Relaxed crystal structures

RbLiO (Pnma), relaxed in PBE:
{"group": "Pnma", "cell": {"a": 6.59, "b": 3.54, "c": 9.132}, "sites": [["Rb", "4c", 0.0059, 0.25, 0.1765], ["Li", "4c", 0.3981, 0.25, 0.0032], ["O", "4c", 0.1888, 0.25, 0.5443]]}

Li2PbO3 (C2/c), relaxed in PBE:
{"group": "C2/c", "cell": {"a": 5.502, "b": 9.387, "c": 5.558, "beta": 111.14}, "sites": [["Pb", "4e", 0, 0.0887, 0.25], ["Li", "4e", 0, 0.4186, 0.25], ["Li", "4e", 0, 0.7418, 0.25], ["O", "4d", 0.25, 0.25, 0.5], ["O", "8f", 0.2575, 0.5795, 0.4867]]}

Li2HgO2 (I4/mmm), relaxed in PBE:
{"group": "I4/mmm", "cell": {"a": 3.608, "c": 11.263}, "sites": [["Hg", "2a", 0, 0, 0], ["Li", "4d", 0, 0.5, 0.25], ["O", "4e", 0, 0, 0.1762]]}
